Relaxed structures from a DFT study of Si2H6 adsorbed on Ru(0001) precovered with 11.8 O per nm²

They can include metastable forms and reference structures, such as a clean host or a free molecule. Learned potentials proposed many of the starting structures, and made any amorphous part.

A slab (H6O12Ru64Si2), relaxed in rev-vdW-DF2 with the first 32 atoms held:
84
Lattice="10.8425 0 0 -5.4212 9.3898 0 0 0 25" pbc="T T F"
Ru 0 1.565 6
Ru 2.711 1.565 6
Ru 5.421 1.565 6
Ru 8.132 1.565 6
Ru -1.355 3.912 6
Ru 1.355 3.912 6
Ru 4.066 3.912 6
Ru 6.777 3.912 6
Ru -2.711 6.26 6
Ru 0 6.26 6
Ru 2.711 6.26 6
Ru 5.421 6.26 6
Ru -4.066 8.607 6
Ru -1.355 8.607 6
Ru 1.355 8.607 6
Ru 4.066 8.607 6
Ru 1.355 0.783 8.138
Ru 4.066 0.783 8.138
Ru 6.777 0.783 8.138
Ru 9.487 0.783 8.138
Ru 0 3.13 8.138
Ru 2.711 3.13 8.138
Ru 5.421 3.13 8.138
Ru 8.132 3.13 8.138
Ru -1.355 5.477 8.138
Ru 1.355 5.477 8.138
Ru 4.066 5.477 8.138
Ru 6.777 5.477 8.138
Ru -2.711 7.825 8.138
Ru 0 7.825 8.138
Ru 2.711 7.825 8.138
Ru 5.421 7.825 8.138
Ru -0.008 1.584 10.258
Ru 2.704 1.569 10.313
Ru 5.413 1.584 10.258
Ru 8.126 1.569 10.313
Ru -1.341 3.904 10.256
Ru 1.335 3.91 10.258
Ru 4.08 3.904 10.256
Ru 6.756 3.91 10.258
Ru -2.719 6.279 10.258
Ru -0.007 6.263 10.312
Ru 2.702 6.279 10.258
Ru 5.415 6.263 10.313
Ru -4.052 8.599 10.255
Ru -1.376 8.605 10.258
Ru 1.37 8.599 10.255
Ru 4.046 8.605 10.258
Ru 1.373 0.791 12.427
Ru 4.045 0.796 12.432
Ru 6.794 0.794 12.424
Ru 9.466 0.795 12.43
Ru 2.714 3.11 12.427
Ru 8.134 3.11 12.428
Ru -1.337 5.486 12.427
Ru 1.334 5.49 12.429
Ru 4.085 5.486 12.428
Ru 6.755 5.489 12.431
Ru -0.001 7.804 12.422
Ru 5.424 7.805 12.426
Ru -0.004 3.132 12.462
Ru 5.418 3.133 12.462
Ru -2.714 7.828 12.462
Ru 2.709 7.826 12.459
O 0.002 1.555 13.659
O 5.424 1.557 13.659
O -1.364 3.915 13.666
O 1.367 3.912 13.657
O 4.059 3.918 13.667
O 6.786 3.915 13.659
O -2.711 6.25 13.658
O 2.715 6.252 13.661
O -4.074 8.612 13.666
O -1.347 8.613 13.659
O 1.347 8.613 13.658
O 4.076 8.61 13.656
H 0.016 6.316 15.018
H 2.782 8.627 16.146
H 5.994 0.247 16.341
Si 0.454 6.444 16.446
H 1.407 5.329 16.729
Si 1.456 8.533 16.825
H -0.757 6.28 17.304
H 1.664 8.7 18.295

A slab (H6O12Ru64Si2), relaxed in rev-vdW-DF2 with the first 32 atoms held:
84
Lattice="10.8425 0 0 -5.4212 9.3898 0 0 0 25" pbc="T T F"
Ru 0 1.565 6
Ru 2.711 1.565 6
Ru 5.421 1.565 6
Ru 8.132 1.565 6
Ru -1.355 3.912 6
Ru 1.355 3.912 6
Ru 4.066 3.912 6
Ru 6.777 3.912 6
Ru -2.711 6.26 6
Ru 0 6.26 6
Ru 2.711 6.26 6
Ru 5.421 6.26 6
Ru -4.066 8.607 6
Ru -1.355 8.607 6
Ru 1.355 8.607 6
Ru 4.066 8.607 6
Ru 1.355 0.783 8.138
Ru 4.066 0.783 8.138
Ru 6.777 0.783 8.138
Ru 9.487 0.783 8.138
Ru 0 3.13 8.138
Ru 2.711 3.13 8.138
Ru 5.421 3.13 8.138
Ru 8.132 3.13 8.138
Ru -1.355 5.477 8.138
Ru 1.355 5.477 8.138
Ru 4.066 5.477 8.138
Ru 6.777 5.477 8.138
Ru -2.711 7.825 8.138
Ru 0 7.825 8.138
Ru 2.711 7.825 8.138
Ru 5.421 7.825 8.138
Ru -0.008 1.584 10.258
Ru 2.704 1.569 10.313
Ru 5.413 1.584 10.258
Ru 8.125 1.569 10.313
Ru -1.341 3.904 10.256
Ru 1.335 3.91 10.258
Ru 4.08 3.904 10.256
Ru 6.756 3.91 10.258
Ru -2.719 6.279 10.259
Ru -0.007 6.264 10.312
Ru 2.703 6.279 10.258
Ru 5.415 6.264 10.313
Ru -4.052 8.599 10.256
Ru -1.376 8.605 10.258
Ru 1.369 8.6 10.256
Ru 4.046 8.605 10.258
Ru 1.373 0.791 12.427
Ru 4.045 0.796 12.43
Ru 6.795 0.791 12.428
Ru 9.467 0.796 12.43
Ru 2.714 3.11 12.428
Ru 8.133 3.11 12.427
Ru -1.337 5.486 12.427
Ru 1.331 5.487 12.426
Ru 4.087 5.484 12.425
Ru 6.755 5.49 12.431
Ru 0.002 7.805 12.425
Ru 5.423 7.805 12.426
Ru -0.003 3.132 12.462
Ru 5.418 3.132 12.462
Ru -2.715 7.827 12.462
Ru 2.707 7.829 12.459
O 0.002 1.555 13.659
O 5.424 1.555 13.66
O -1.364 3.915 13.665
O 1.367 3.913 13.659
O 4.06 3.917 13.666
O 6.786 3.915 13.66
O 2.714 6.249 13.651
O -2.711 6.251 13.659
O -4.074 8.612 13.665
O -1.347 8.614 13.657
O 1.35 8.613 13.667
O 4.075 8.611 13.656
H 0.056 6.24 15.017
H 3.424 7.523 16.138
H 3.22 5.104 16.352
Si 0.38 6.567 16.445
H -0.126 7.945 16.721
Si 2.692 6.418 16.826
H -0.357 5.595 17.306
H 2.939 6.528 18.296

A slab (H6O12Ru64Si2), relaxed in rev-vdW-DF2 with the first 32 atoms held:
84
Lattice="10.8425 0 0 -5.4212 9.3898 0 0 0 25" pbc="T T F"
Ru 0 1.565 6
Ru 2.711 1.565 6
Ru 5.421 1.565 6
Ru 8.132 1.565 6
Ru -1.355 3.912 6
Ru 1.355 3.912 6
Ru 4.066 3.912 6
Ru 6.777 3.912 6
Ru -2.711 6.26 6
Ru 0 6.26 6
Ru 2.711 6.26 6
Ru 5.421 6.26 6
Ru -4.066 8.607 6
Ru -1.355 8.607 6
Ru 1.355 8.607 6
Ru 4.066 8.607 6
Ru 1.355 0.783 8.138
Ru 4.066 0.783 8.138
Ru 6.777 0.783 8.138
Ru 9.487 0.783 8.138
Ru 0 3.13 8.138
Ru 2.711 3.13 8.138
Ru 5.421 3.13 8.138
Ru 8.132 3.13 8.138
Ru -1.355 5.477 8.138
Ru 1.355 5.477 8.138
Ru 4.066 5.477 8.138
Ru 6.777 5.477 8.138
Ru -2.711 7.825 8.138
Ru 0 7.825 8.138
Ru 2.711 7.825 8.138
Ru 5.421 7.825 8.138
Ru -0.008 1.584 10.258
Ru 2.704 1.569 10.313
Ru 5.413 1.584 10.258
Ru 8.125 1.569 10.313
Ru -1.341 3.904 10.256
Ru 1.335 3.91 10.258
Ru 4.08 3.904 10.255
Ru 6.756 3.91 10.258
Ru -2.719 6.279 10.259
Ru -0.007 6.264 10.312
Ru 2.703 6.279 10.258
Ru 5.415 6.264 10.313
Ru -4.052 8.599 10.256
Ru -1.376 8.605 10.258
Ru 1.369 8.6 10.256
Ru 4.046 8.605 10.258
Ru 1.373 0.79 12.427
Ru 4.045 0.796 12.43
Ru 6.795 0.791 12.428
Ru 9.467 0.795 12.43
Ru 2.714 3.109 12.428
Ru 8.133 3.11 12.427
Ru -1.337 5.486 12.427
Ru 1.331 5.487 12.425
Ru 4.087 5.483 12.425
Ru 6.755 5.489 12.431
Ru 0.002 7.804 12.426
Ru 5.423 7.805 12.427
Ru -0.003 3.132 12.462
Ru 5.418 3.131 12.462
Ru -2.715 7.827 12.462
Ru 2.707 7.829 12.46
O 0.002 1.555 13.659
O 5.424 1.555 13.66
O -1.364 3.914 13.665
O 1.367 3.912 13.659
O 4.06 3.917 13.666
O 6.786 3.915 13.659
O 2.714 6.249 13.651
O -2.711 6.25 13.659
O -4.074 8.611 13.665
O -1.347 8.614 13.657
O 1.35 8.613 13.668
O 4.075 8.611 13.657
H 0.054 6.242 15.001
H 3.393 7.505 16.166
H 3.232 5.078 16.322
Si 0.366 6.49 16.446
Si 2.68 6.371 16.826
H -0.169 7.839 16.8
H -0.352 5.454 17.246
H 2.923 6.451 18.298

A slab (H6O12Ru64Si2), relaxed in rev-vdW-DF2 with the first 32 atoms held:
84
Lattice="10.8425 0 0 -5.4212 9.3898 0 0 0 25" pbc="T T F"
Ru 0 1.565 6
Ru 2.711 1.565 6
Ru 5.421 1.565 6
Ru 8.132 1.565 6
Ru -1.355 3.912 6
Ru 1.355 3.912 6
Ru 4.066 3.912 6
Ru 6.777 3.912 6
Ru -2.711 6.26 6
Ru 0 6.26 6
Ru 2.711 6.26 6
Ru 5.421 6.26 6
Ru -4.066 8.607 6
Ru -1.355 8.607 6
Ru 1.355 8.607 6
Ru 4.066 8.607 6
Ru 1.355 0.783 8.138
Ru 4.066 0.783 8.138
Ru 6.777 0.783 8.138
Ru 9.487 0.783 8.138
Ru 0 3.13 8.138
Ru 2.711 3.13 8.138
Ru 5.421 3.13 8.138
Ru 8.132 3.13 8.138
Ru -1.355 5.477 8.138
Ru 1.355 5.477 8.138
Ru 4.066 5.477 8.138
Ru 6.777 5.477 8.138
Ru -2.711 7.825 8.138
Ru 0 7.825 8.138
Ru 2.711 7.825 8.138
Ru 5.421 7.825 8.138
Ru -0.008 1.584 10.258
Ru 2.705 1.569 10.312
Ru 5.413 1.584 10.258
Ru 8.126 1.569 10.313
Ru -1.341 3.904 10.255
Ru 1.335 3.91 10.258
Ru 4.08 3.904 10.256
Ru 6.756 3.91 10.258
Ru -2.719 6.279 10.258
Ru -0.006 6.264 10.313
Ru 2.702 6.279 10.258
Ru 5.415 6.263 10.313
Ru -4.052 8.599 10.255
Ru -1.376 8.605 10.258
Ru 1.37 8.599 10.256
Ru 4.045 8.605 10.258
Ru 1.373 0.794 12.422
Ru 4.044 0.795 12.429
Ru 6.796 0.789 12.427
Ru 9.465 0.794 12.432
Ru 2.713 3.11 12.427
Ru 8.134 3.111 12.427
Ru -1.337 5.484 12.426
Ru 1.334 5.49 12.431
Ru 4.084 5.486 12.428
Ru 6.755 5.489 12.43
Ru 0.002 7.804 12.428
Ru 5.42 7.804 12.425
Ru -0.004 3.132 12.462
Ru 5.418 3.132 12.462
Ru -2.712 7.826 12.459
Ru 2.706 7.827 12.462
O -0.001 1.555 13.659
O 5.427 1.555 13.657
O -1.363 3.917 13.666
O 1.363 3.917 13.658
O 4.06 3.919 13.666
O 6.786 3.916 13.659
O -2.707 6.25 13.656
O 2.713 6.25 13.659
O -4.075 8.612 13.658
O -1.346 8.608 13.661
O 1.347 8.611 13.667
O 4.075 8.609 13.659
H 2.671 1.527 15.016
H -3.314 7.361 16.142
Si 2.79 1.088 16.445
H 5.53 8.74 16.357
H 4.237 0.842 16.724
Si -3.909 8.546 16.829
H 2.312 2.213 17.302
H -3.934 8.277 18.299

A slab (H6O12Ru64Si2), relaxed in rev-vdW-DF2 with the first 32 atoms held:
84
Lattice="10.8425 0 0 -5.4212 9.3898 0 0 0 25" pbc="T T F"
Ru 0 1.565 6
Ru 2.711 1.565 6
Ru 5.421 1.565 6
Ru 8.132 1.565 6
Ru -1.355 3.912 6
Ru 1.355 3.912 6
Ru 4.066 3.912 6
Ru 6.777 3.912 6
Ru -2.711 6.26 6
Ru 0 6.26 6
Ru 2.711 6.26 6
Ru 5.421 6.26 6
Ru -4.066 8.607 6
Ru -1.355 8.607 6
Ru 1.355 8.607 6
Ru 4.066 8.607 6
Ru 1.355 0.783 8.138
Ru 4.066 0.783 8.138
Ru 6.777 0.783 8.138
Ru 9.487 0.783 8.138
Ru 0 3.13 8.138
Ru 2.711 3.13 8.138
Ru 5.421 3.13 8.138
Ru 8.132 3.13 8.138
Ru -1.355 5.477 8.138
Ru 1.355 5.477 8.138
Ru 4.066 5.477 8.138
Ru 6.777 5.477 8.138
Ru -2.711 7.825 8.138
Ru 0 7.825 8.138
Ru 2.711 7.825 8.138
Ru 5.421 7.825 8.138
Ru 8.117 1.58 10.248
Ru 4.062 3.913 10.249
Ru -1.345 8.595 10.239
Ru -0.001 1.567 10.289
Ru 2.694 1.574 10.271
Ru 5.424 1.56 10.28
Ru -1.365 3.913 10.251
Ru 1.36 3.908 10.293
Ru 6.783 3.903 10.257
Ru -2.702 6.267 10.274
Ru -0.01 6.276 10.261
Ru 2.712 6.265 10.26
Ru 5.399 6.272 10.28
Ru -4.073 8.61 10.253
Ru 1.344 8.601 10.266
Ru 4.059 8.605 10.268
Ru 5.458 3.132 12.339
Ru 6.781 5.485 12.349
Ru 4.088 0.783 12.412
Ru 6.742 0.84 12.411
Ru 8.058 3.155 12.41
Ru -1.396 5.486 12.393
Ru 4.112 5.49 12.408
Ru -2.724 7.791 12.399
Ru 5.438 7.778 12.406
Ru 1.352 0.777 12.521
Ru 9.477 0.794 12.507
Ru -0.004 3.129 12.509
Ru 2.751 3.119 12.489
Ru 1.36 5.476 12.494
Ru -0.027 7.836 12.464
Ru 2.734 7.809 12.475
O 1.331 8.673 13.649
O -0.017 1.569 13.731
O 2.803 1.554 13.693
O 8.012 1.644 13.691
O 1.378 3.915 13.7
O 4.244 3.913 13.66
O -1.483 3.97 13.662
O 2.785 6.24 13.69
O -0.079 6.26 13.669
O -4.062 8.473 13.677
O 4.112 8.549 13.674
O -1.39 8.606 13.659
H 7.22 5.533 14.068
H 5.083 6.067 15.323
Si 6.445 5.487 15.444
H 5.826 2.339 15.451
H -3.495 6.445 16.151
Si 6.589 3.3 16.294
H 8.025 2.922 16.393
H 5.981 3.375 17.657
